Relaxed structures from a DFT study of Fe on W's site at the 1/2⟨111⟩ edge dislocation in W (Im-3m)

They can include metastable forms and reference structures, such as a clean host or a free molecule. Learned potentials proposed many of the starting structures, and made any amorphous part.

The defect in the dipole's cell (FeW608), relaxed in PBEsol with the first 428 atoms held:
609
Lattice="39.8148 0 0 0.4843 31.2347 -2.5757 0 0 7.7272" pbc="T T T"
W 19.298 15.622 -1.289
W 0.711 15.689 -1.291
W 3.355 15.82 -1.294
W 16.659 15.759 -1.286
W 6.01 15.929 -1.294
W 14.012 15.882 -1.284
W 8.679 15.984 -1.291
W 11.351 15.967 -1.287
W 0.592 20.234 -1.29
W 3.272 20.339 -1.292
W 16.762 20.297 -1.286
W 5.967 20.417 -1.292
W 11.377 20.444 -1.288
W 14.076 20.389 -1.286
W 8.672 20.455 -1.29
W 0.388 24.712 -1.285
W 3.152 24.807 -1.289
W 16.925 24.777 -1.291
W 5.909 24.88 -1.291
W 8.663 24.918 -1.29
W 11.415 24.911 -1.289
W 14.168 24.861 -1.289
W 19.92 29.047 -1.291
W 40.011 29.091 -1.287
W 3.028 29.21 -1.289
W 17.08 29.177 -1.29
W 5.849 29.31 -1.29
W 14.257 29.289 -1.29
W 8.653 29.368 -1.291
W 11.45 29.361 -1.29
W 5.374 9.097 -0.057
W 7.901 9.272 -0.063
W 0.574 0.068 -0.001
W 17.627 0.074 -0.002
W 3.426 0.197 -0.001
W 14.772 0.211 -0.003
W 6.273 0.311 -0.003
W 11.928 0.324 0
W 9.102 0.365 -0.002
W 26.237 4.12 -0.001
W 29.012 4.095 0
W 31.789 4.123 0.001
W 23.455 4.192 0
W 34.573 4.195 0
W 20.657 4.295 0.002
W 37.372 4.295 -0.003
W 0.37 4.408 -0.006
W 17.84 4.415 0.005
W 3.21 4.536 -0.01
W 14.991 4.553 0.006
W 6.105 4.687 -0.01
W 12.079 4.715 -0.001
W 9.093 4.819 0
W 23.569 8.638 -0.002
W 26.292 8.576 -0.002
W 29.019 8.553 -0.001
W 31.748 8.574 0.001
W 34.474 8.634 0.002
W 20.855 8.729 0.001
W 37.193 8.722 -0.002
W 18.154 8.838 0.008
W 39.901 8.827 -0.008
W 2.76 8.949 -0.023
W 15.489 8.968 0.026
W 10.375 9.293 0.041
W 37.052 13.234 0.002
W 21.007 13.252 -0.003
W 18.364 13.384 -0.001
W 39.701 13.363 0
W 2.523 13.502 -0.004
W 15.731 13.528 0.002
W 5.157 13.643 -0.005
W 7.801 13.742 -0.004
W 13.098 13.666 0.002
W 10.452 13.753 0
W 18.472 17.949 0.001
W 39.592 17.923 -0.003
W 2.43 18.047 -0.005
W 5.097 18.148 -0.005
W 15.82 18.071 0.002
W 7.779 18.21 -0.003
W 10.468 18.217 0
W 13.151 18.166 0.002
W 2.308 22.552 -0.002
W 5.031 22.632 -0.004
W 15.933 22.578 -0.001
W 7.758 22.681 -0.003
W 10.486 22.687 -0.001
W 13.212 22.651 0
W 18.875 26.91 -0.005
W 39.164 26.873 0.003
W 2.158 26.983 0
W 16.072 27.02 -0.002
W 4.952 27.076 -0.002
W 7.733 27.134 -0.003
W 10.508 27.145 -0.002
W 13.285 27.104 -0.001
W 21.919 31.124 0
W 36.119 31.087 -0.002
W 38.972 31.217 -0.001
W 12.895 9.13 0.063
W 7.845 6.914 1.249
W 25.276 1.925 1.288
W 28.078 1.872 1.288
W 30.875 1.887 1.288
W 22.458 2.027 1.288
W 33.685 1.962 1.288
W 36.509 2.071 1.286
W 19.623 2.152 1.289
W 39.346 2.193 1.285
W 2.385 2.325 1.284
W 16.77 2.29 1.288
W 13.895 2.44 1.286
W 5.261 2.468 1.286
W 8.141 2.579 1.282
W 11.014 2.568 1.288
W 28.098 6.325 1.287
W 30.85 6.332 1.288
W 22.591 6.436 1.289
W 25.346 6.362 1.287
W 33.605 6.383 1.288
W 19.829 6.534 1.292
W 36.365 6.465 1.286
W 17.058 6.646 1.3
W 39.13 6.564 1.281
W 2.091 6.674 1.271
W 4.908 6.789 1.259
W 14.248 6.765 1.31
W 11.331 6.902 1.325
W 25.418 10.831 1.284
W 28.12 10.79 1.286
W 30.826 10.796 1.288
W 33.528 10.847 1.29
W 22.728 10.913 1.284
W 36.219 10.936 1.29
W 20.054 11.022 1.287
W 38.894 11.047 1.287
W 17.401 11.149 1.293
W 1.731 11.175 1.279
W 4.355 11.326 1.27
W 14.775 11.3 1.302
W 6.958 11.479 1.267
W 9.565 11.543 1.288
W 12.173 11.461 1.306
W 38.766 15.598 1.287
W 1.592 15.734 1.284
W 17.539 15.714 1.289
W 14.896 15.844 1.292
W 4.239 15.86 1.281
W 12.24 15.945 1.29
W 6.899 15.955 1.283
W 9.57 15.986 1.287
W 1.483 20.271 1.284
W 17.653 20.261 1.288
W 4.169 20.369 1.283
W 6.868 20.435 1.285
W 12.278 20.431 1.289
W 14.973 20.361 1.29
W 9.574 20.457 1.287
W 1.309 24.746 1.289
W 17.845 24.745 1.283
W 4.072 24.835 1.286
W 15.086 24.836 1.286
W 6.828 24.898 1.285
W 9.58 24.921 1.286
W 12.332 24.899 1.287
W 38.115 29.006 1.289
W 1.141 29.131 1.288
W 18.025 29.135 1.285
W 3.97 29.246 1.286
W 6.786 29.336 1.285
W 12.383 29.343 1.285
W 15.196 29.255 1.286
W 9.586 29.374 1.285
W 3.644 8.994 2.544
W 6.228 9.16 2.504
W 8.746 9.3 2.54
W 18.579 0.028 2.575
W 1.525 0.112 2.575
W 4.377 0.238 2.574
W 15.724 0.166 2.573
W 7.218 0.338 2.571
W 12.874 0.291 2.574
W 10.042 0.362 2.574
W 27.163 4.106 2.575
W 29.937 4.099 2.576
W 32.716 4.143 2.576
W 24.384 4.164 2.575
W 35.505 4.226 2.575
W 21.591 4.258 2.577
W 38.308 4.331 2.572
W 1.313 4.449 2.568
W 18.781 4.373 2.579
W 15.946 4.505 2.583
W 4.167 4.583 2.566
W 7.089 4.737 2.574
W 13.058 4.661 2.581
W 10.076 4.81 2.566
W 24.476 8.614 2.573
W 27.2 8.563 2.574
W 29.928 8.555 2.576
W 32.656 8.59 2.577
W 21.758 8.696 2.575
W 35.381 8.661 2.577
W 19.052 8.8 2.581
W 38.098 8.755 2.572
W 0.982 8.865 2.564
W 16.375 8.921 2.593
W 13.754 9.07 2.625
W 11.222 9.255 2.642
W 21.891 13.211 2.572
W 19.244 13.339 2.574
W 37.936 13.276 2.577
W 0.766 13.408 2.574
W 16.608 13.479 2.577
W 3.401 13.55 2.571
W 13.976 13.623 2.578
W 6.037 13.683 2.571
W 11.336 13.732 2.577
W 8.685 13.758 2.573
W 0.66 17.966 2.572
W 16.705 18.033 2.577
W 3.317 18.084 2.57
W 14.043 18.138 2.578
W 5.99 18.174 2.571
W 8.675 18.219 2.573
W 11.364 18.205 2.576
W 0.498 22.487 2.577
W 16.838 22.548 2.574
W 3.215 22.581 2.572
W 14.12 22.63 2.576
W 5.939 22.653 2.572
W 8.667 22.688 2.573
W 11.395 22.68 2.575
W 40.102 26.911 2.577
W 3.09 27.016 2.574
W 17.005 26.986 2.572
W 5.88 27.1 2.573
W 8.658 27.144 2.573
W 11.433 27.137 2.574
W 14.212 27.08 2.574
W 22.871 31.078 2.576
W 37.07 31.13 2.574
W 20.015 31.216 2.575
W 3.022 6.712 3.841
W 5.87 6.835 3.829
W 5.223 11.382 3.842
W 7.826 11.514 3.846
W 26.212 1.9 3.864
W 29.01 1.869 3.864
W 31.81 1.906 3.864
W 23.399 1.989 3.863
W 34.625 1.996 3.863
W 20.57 2.109 3.864
W 37.454 2.111 3.861
W 0.48 2.236 3.86
W 17.724 2.243 3.864
W 3.342 2.372 3.86
W 14.856 2.39 3.862
W 6.223 2.512 3.862
W 11.973 2.532 3.86
W 9.099 2.584 3.859
W 26.263 6.345 3.862
W 29.015 6.322 3.863
W 31.768 6.345 3.864
W 23.51 6.408 3.863
W 34.524 6.407 3.863
W 20.75 6.499 3.866
W 37.286 6.497 3.86
W 0.238 6.599 3.854
W 17.984 6.607 3.872
W 15.193 6.724 3.884
W 8.96 6.919 3.85
W 12.319 6.864 3.899
W 26.318 10.813 3.861
W 29.022 10.786 3.862
W 31.728 10.808 3.864
W 23.624 10.882 3.859
W 34.427 10.874 3.866
W 20.943 10.983 3.861
W 37.113 10.971 3.865
W 18.283 11.105 3.866
W 39.78 11.088 3.86
W 2.609 11.222 3.852
W 15.648 11.246 3.874
W 13.041 11.413 3.883
W 10.437 11.53 3.874
W 39.646 15.643 3.862
W 18.419 15.668 3.863
W 2.473 15.778 3.858
W 15.778 15.802 3.867
W 5.124 15.897 3.857
W 13.127 15.916 3.867
W 7.788 15.974 3.86
W 10.46 15.981 3.864
W 2.377 20.306 3.859
W 15.868 20.331 3.865
W 5.068 20.395 3.859
W 7.77 20.447 3.861
W 13.178 20.412 3.865
W 10.476 20.453 3.863
W 2.231 24.778 3.863
W 16.005 24.808 3.861
W 4.99 24.859 3.861
W 7.746 24.911 3.861
W 10.498 24.919 3.862
W 13.25 24.882 3.862
W 39.063 29.049 3.864
W 18.971 29.092 3.86
W 2.086 29.171 3.863
W 16.137 29.217 3.861
W 4.91 29.28 3.861
W 13.319 29.319 3.861
W 7.72 29.356 3.861
W 10.518 29.371 3.861
W 16.676 0.12 5.149
W 5.325 0.277 5.149
W 13.822 0.253 5.149
W 8.161 0.356 5.148
W 36.438 4.259 5.149
W 39.246 4.369 5.146
W 2.259 4.491 5.142
W 5.133 4.634 5.141
W 11.078 4.768 5.137
W 25.384 8.593 5.149
W 39.001 8.79 5.146
W 1.873 8.905 5.135
W 4.513 9.043 5.108
W 7.064 9.223 5.073
W 20.125 13.295 5.148
W 1.645 13.455 5.149
W 4.278 13.598 5.146
W 6.918 13.717 5.147
W 1.544 18.008 5.147
W 4.206 18.118 5.146
W 6.884 18.195 5.147
W 17.742 22.515 5.148
W 4.122 22.608 5.147
W 6.848 22.669 5.148
W 17.939 26.949 5.147
W 6.806 27.119 5.148
W 9.583 27.148 5.149
W 15.141 27.052 5.149
W 39.438 0.025 5.15
W 2.475 0.155 5.151
W 10.984 0.347 5.151
W 25.311 4.14 5.151
W 28.088 4.098 5.151
W 30.863 4.108 5.152
W 22.524 4.224 5.152
W 33.644 4.167 5.151
W 19.72 4.334 5.154
W 16.896 4.459 5.158
W 14.028 4.606 5.156
W 8.095 4.783 5.159
W 28.11 8.556 5.15
W 30.838 8.562 5.152
W 33.565 8.611 5.153
W 22.663 8.666 5.15
W 36.287 8.69 5.151
W 19.952 8.763 5.154
W 17.263 8.878 5.163
W 14.616 9.017 5.187
W 12.057 9.2 5.225
W 9.556 9.3 5.156
W 36.167 13.195 5.154
W 38.819 13.319 5.152
W 17.486 13.431 5.151
W 14.854 13.577 5.154
W 12.218 13.703 5.154
W 9.568 13.762 5.15
W 17.589 17.992 5.153
W 14.932 18.106 5.154
W 9.572 18.221 5.15
W 12.259 18.189 5.153
W 1.403 22.52 5.151
W 15.027 22.606 5.151
W 9.577 22.69 5.15
W 12.304 22.668 5.151
W 1.223 26.947 5.152
W 4.022 27.047 5.15
W 12.358 27.123 5.15
W 35.168 31.045 5.15
W 20.968 31.17 5.151
W 38.021 31.173 5.15
W 27.145 1.883 6.44
W 29.943 1.875 6.44
W 32.746 1.932 6.439
W 24.338 1.955 6.439
W 35.567 2.032 6.438
W 21.515 2.067 6.44
W 18.675 2.197 6.44
W 38.399 2.151 6.436
W 1.431 2.28 6.436
W 15.814 2.339 6.439
W 4.301 2.42 6.437
W 12.933 2.49 6.436
W 7.182 2.55 6.436
W 10.057 2.582 6.439
W 27.181 6.332 6.438
W 29.933 6.325 6.439
W 24.428 6.383 6.439
W 32.686 6.362 6.44
W 35.444 6.435 6.438
W 21.671 6.467 6.441
W 38.208 6.53 6.435
W 1.163 6.636 6.426
W 18.907 6.569 6.446
W 3.961 6.749 6.413
W 6.849 6.882 6.393
W 27.219 10.799 6.437
W 29.924 10.788 6.439
W 32.629 10.825 6.441
W 21.835 10.947 6.436
W 24.52 10.855 6.435
W 35.324 10.903 6.442
W 38.005 11.008 6.439
W 0.849 11.131 6.433
W 19.167 11.063 6.44
W 16.523 11.196 6.447
W 3.483 11.273 6.424
W 6.089 11.435 6.417
W 8.694 11.537 6.429
W 16.128 6.685 6.456
W 13.293 6.811 6.466
W 10.273 6.922 6.451
W 13.906 11.357 6.457
W 11.304 11.501 6.455
W 29.89 19.723 -1.275
W 27.302 19.75 -1.295
W 32.488 19.827 -1.258
W 24.705 19.903 -1.304
W 35.099 19.981 -1.273
W 22.084 20.054 -1.298
W 37.739 20.115 -1.283
W 19.435 20.184 -1.29
W 28.373 24.222 -1.265
W 25.31 24.434 -1.32
W 34.631 24.493 -1.264
W 22.475 24.559 -1.305
W 37.429 24.605 -1.276
W 19.693 24.673 -1.296
W 28.543 28.645 -1.29
W 25.669 28.747 -1.288
W 31.407 28.682 -1.285
W 34.291 28.822 -1.288
W 22.784 28.904 -1.289
W 37.163 28.962 -1.286
W 31.763 24.358 -1.241
W 26.656 22.085 -0.081
W 29.024 13.024 -0.001
W 31.712 13.05 0.002
W 23.664 13.139 -0.004
W 26.338 13.057 -0.004
W 34.39 13.126 0.003
W 26.382 17.546 -0.002
W 29.027 17.487 0
W 31.674 17.533 0.001
W 23.747 17.674 -0.005
W 34.312 17.654 0.004
W 21.115 17.817 -0.002
W 36.947 17.793 0.001
Fe 29.031 21.753 -0.002
W 24.028 22.236 -0.038
W 34.028 22.212 0.041
W 36.7 22.34 0.015
W 21.354 22.368 -0.014
W 18.649 22.481 -0.005
W 39.405 22.451 0.004
W 27.532 26.444 0.007
W 30.498 26.431 -0.006
W 24.575 26.636 -0.007
W 33.46 26.61 0.009
W 21.705 26.784 -0.008
W 36.334 26.751 0.008
W 27.613 30.89 -0.002
W 30.433 30.881 0.002
W 24.777 30.987 0
W 33.266 30.963 0.001
W 31.405 22.066 0.083
W 26.271 24.374 1.245
W 25.469 15.329 1.282
W 28.136 15.264 1.285
W 30.808 15.272 1.29
W 22.82 15.446 1.283
W 33.471 15.351 1.293
W 36.121 15.469 1.291
W 20.179 15.578 1.286
W 28.167 19.73 1.274
W 30.756 19.738 1.294
W 25.571 19.846 1.258
W 33.353 19.881 1.304
W 22.96 20.007 1.274
W 35.975 20.027 1.298
W 20.32 20.142 1.282
W 38.624 20.156 1.289
W 29.631 24.219 1.264
W 32.724 24.413 1.324
W 23.411 24.518 1.266
W 35.567 24.531 1.307
W 20.616 24.636 1.276
W 38.354 24.641 1.296
W 29.495 28.641 1.291
W 26.631 28.699 1.287
W 32.368 28.725 1.288
W 23.745 28.852 1.288
W 35.252 28.871 1.289
W 20.873 29 1.285
W 27.397 21.988 2.468
W 24.865 22.178 2.524
W 27.232 13.038 2.572
W 29.921 13.027 2.577
W 24.554 13.108 2.571
W 32.606 13.071 2.578
W 35.278 13.161 2.579
W 27.259 17.509 2.573
W 29.91 17.491 2.575
W 24.623 17.629 2.569
W 32.555 17.569 2.577
W 35.189 17.7 2.579
W 21.992 17.77 2.572
W 37.826 17.837 2.575
W 19.355 17.907 2.576
W 29.844 21.93 2.612
W 32.344 22.09 2.64
W 22.234 22.325 2.556
W 34.936 22.253 2.603
W 19.551 22.444 2.568
W 37.605 22.379 2.585
W 28.526 26.398 2.575
W 31.489 26.486 2.572
W 25.548 26.577 2.573
W 22.655 26.738 2.567
W 34.426 26.66 2.584
W 37.281 26.793 2.582
W 19.816 26.87 2.57
W 25.724 30.948 2.574
W 28.553 30.875 2.576
W 31.375 30.899 2.579
W 34.216 31.002 2.576
W 26.43 19.789 3.84
W 23.83 19.95 3.846
W 27.279 24.316 3.83
W 24.356 24.478 3.84
W 21.543 24.597 3.849
W 26.357 15.303 3.858
W 29.026 15.254 3.863
W 31.697 15.294 3.867
W 23.702 15.404 3.858
W 34.356 15.387 3.867
W 21.059 15.533 3.86
W 37.003 15.512 3.865
W 29.029 19.696 3.863
W 31.628 19.774 3.887
W 34.229 19.925 3.882
W 21.202 20.099 3.856
W 36.857 20.072 3.871
W 18.546 20.223 3.863
W 39.514 20.196 3.863
W 30.745 24.305 3.9
W 33.683 24.454 3.89
W 36.501 24.568 3.879
W 18.768 24.71 3.857
W 39.279 24.677 3.869
W 27.59 28.662 3.86
W 30.448 28.652 3.868
W 24.709 28.796 3.865
W 33.327 28.77 3.862
W 36.208 28.917 3.865
W 21.828 28.953 3.862
W 28.128 13.029 5.149
W 25.445 13.08 5.147
W 22.777 13.175 5.147
W 25.502 17.585 5.149
W 22.871 17.723 5.147
W 28.22 21.935 5.109
W 25.718 22.115 5.092
W 23.12 22.28 5.126
W 20.449 22.408 5.143
W 23.61 26.689 5.143
W 20.758 26.828 5.144
W 26.67 30.914 5.149
W 30.818 13.034 5.153
W 33.498 13.098 5.154
W 28.145 17.496 5.151
W 30.796 17.501 5.153
W 33.434 17.61 5.157
W 36.068 17.746 5.155
W 20.235 17.863 5.151
W 38.708 17.882 5.15
W 33.194 22.154 5.207
W 35.82 22.297 5.173
W 38.503 22.415 5.159
W 29.504 26.393 5.155
W 26.542 26.504 5.156
W 32.486 26.554 5.155
W 35.383 26.707 5.161
W 38.223 26.833 5.156
W 29.494 30.871 5.152
W 32.32 30.928 5.154
W 23.826 31.03 5.151
W 30.666 21.975 5.259
W 27.246 15.279 6.436
W 29.916 15.261 6.44
W 32.586 15.317 6.444
W 24.585 15.366 6.433
W 35.239 15.428 6.443
W 21.938 15.489 6.435
W 37.884 15.556 6.44
